Relaxed point defects in TeCa3SeS (P3m1)

Each is one defect in a periodic cell, named by the atoms that it adds and removes. Nearby atoms may have rearranged, and its site needn't be the most stable one. Unless it was free, the lattice is the bulk crystal's, which may come from another functional.

Te in place of one Ca atom (Ca71S24Se24Te25, charge +2), relaxed in r2SCAN+rVV10:
144
Lattice="6.3262 10.9574 -10.3893 6.3262 10.9574 10.3893 12.6525 -7.3049 -10.3893" pbc="T T T"
Te 18.981 3.707 -20.658
Se 16.916 4.897 -17.203
Ca 14.731 3.638 -15.425
Ca 12.647 7.307 -15.442
Ca 16.864 7.308 -15.44
S 14.765 -1.233 -13.858
S 16.864 2.44 -13.887
S 14.767 6.079 -13.887
S 18.978 6.088 -13.885
S 21.08 9.742 -13.887
Ca 14.756 1.223 -12.295
Ca 12.65 4.871 -12.301
Ca 16.869 4.871 -12.3
Ca 10.55 8.523 -12.301
Ca 14.762 8.522 -12.304
Ca 18.976 8.522 -12.3
Te 12.651 -0.028 -10.357
Te 14.76 3.648 -10.371
Te 10.539 3.656 -10.369
Te 8.41 7.34 -10.383
Te 12.649 7.306 -10.375
Te 16.869 7.304 -10.376
Te 10.522 10.97 -10.363
Te 14.759 10.959 -10.376
Te 18.982 10.959 -10.372
Te 14.711 -3.682 -10.267
Te 12.653 -4.87 -8.634
Ca 10.528 -1.158 -8.388
Ca 14.775 -1.16 -8.395
Ca 8.435 2.433 -8.445
Ca 12.651 2.446 -8.445
Ca 16.871 2.432 -8.449
Ca 6.327 6.084 -8.441
Ca 10.543 6.09 -8.448
Ca 14.763 6.088 -8.448
Ca 18.979 6.087 -8.449
Ca 8.48 9.7 -8.4
Ca 12.662 9.734 -8.448
Ca 16.87 9.737 -8.448
Ca 21.089 9.74 -8.449
Ca 10.6 13.373 -8.399
Ca 14.758 13.392 -8.45
Ca 18.968 13.387 -8.446
Ca 23.153 13.352 -8.398
Se 12.653 -2.487 -6.811
Se 8.436 -2.437 -6.753
Se 6.327 1.218 -6.758
Se 8.439 4.873 -6.765
Se 12.652 4.873 -6.755
Se 16.871 4.866 -6.754
Se 6.327 8.529 -6.76
Se 14.764 8.521 -6.753
Se 18.982 8.523 -6.754
Se 8.388 12.202 -6.814
Se 16.867 12.172 -6.756
Se 14.761 15.821 -6.765
Se 10.549 1.231 -6.74
Se 14.757 1.229 -6.741
Se 10.555 8.524 -6.747
Se 12.657 12.164 -6.747
Se 21.074 12.174 -6.742
Se 18.97 15.815 -6.741
Ca 8.43 0.003 -5.053
Ca 6.338 3.65 -5.079
Ca 10.541 3.664 -5.055
Ca 14.757 3.661 -5.068
Ca 4.22 7.309 -5.071
Ca 8.441 7.302 -5.065
Ca 12.652 7.297 -5.07
Ca 16.873 7.302 -5.08
Ca 6.324 10.956 -5.051
Ca 14.768 10.962 -5.07
Ca 18.969 10.956 -5.069
Ca 12.658 14.605 -5.064
Ca 16.858 14.605 -5.055
Ca 12.65 0.032 -5.036
Ca 10.561 10.947 -5.045
Ca 8.436 14.612 -5.05
S 6.32 -1.214 -3.483
S 10.554 -1.218 -3.498
S 4.205 2.448 -3.473
S 8.43 2.438 -3.482
S 12.659 2.443 -3.479
S 16.886 2.438 -3.468
S 6.333 6.095 -3.496
S 10.547 6.091 -3.479
S 14.775 6.1 -3.464
S 8.437 9.75 -3.499
S 12.647 9.743 -3.492
S 16.866 9.721 -3.464
S 10.536 13.385 -3.499
S 14.76 13.386 -3.479
S 18.975 13.382 -3.48
S 12.65 17.034 -3.496
S 16.865 17.047 -3.482
S 18.979 6.086 -3.437
Ca 2.144 1.196 -1.964
Ca 16.838 4.848 -1.957
Ca 4.28 4.903 -1.995
Ca 14.702 8.557 -1.985
Ca 18.981 8.559 -1.959
Ca 12.656 19.408 -1.994
Ca 6.329 1.212 -1.912
Ca 10.541 1.219 -1.912
Ca 14.754 1.218 -1.907
Ca 8.438 4.867 -1.912
Ca 12.646 4.864 -1.904
Ca 6.328 8.531 -1.916
Ca 10.538 8.52 -1.908
Ca 8.431 12.176 -1.909
Ca 12.651 12.18 -1.907
Ca 16.872 12.182 -1.904
Ca 10.538 15.821 -1.915
Ca 14.766 15.825 -1.913
Te 6.279 3.658 0.007
Te 10.536 3.654 0.02
Te 14.781 3.665 0.03
Te 4.201 7.263 0.004
Te 8.435 7.302 0.014
Te 12.697 7.308 0.011
Te 14.781 10.917 0.012
Te 6.321 10.95 0.015
Te 10.546 10.954 0.015
Te 8.438 14.618 0.014
Te 12.656 14.61 0.014
Te 10.57 18.296 0.005
Te 16.918 7.277 0.125
Ca 6.33 6.089 1.948
Ca 10.545 6.089 1.943
Ca 8.434 9.741 1.941
Ca 10.542 13.391 1.94
Ca 14.701 6.069 1.999
Ca 12.648 9.742 1.952
Se 4.213 4.865 3.631
Se 6.322 8.52 3.631
Se 10.544 8.52 3.631
Se 8.434 12.175 3.636
Se 10.544 15.831 3.631
Ca 4.216 7.3 5.319
Ca 8.443 7.295 5.31
Ca 6.326 10.957 5.31
Ca 10.549 10.954 5.314
Ca 8.435 14.609 5.31
S 8.418 9.743 6.916
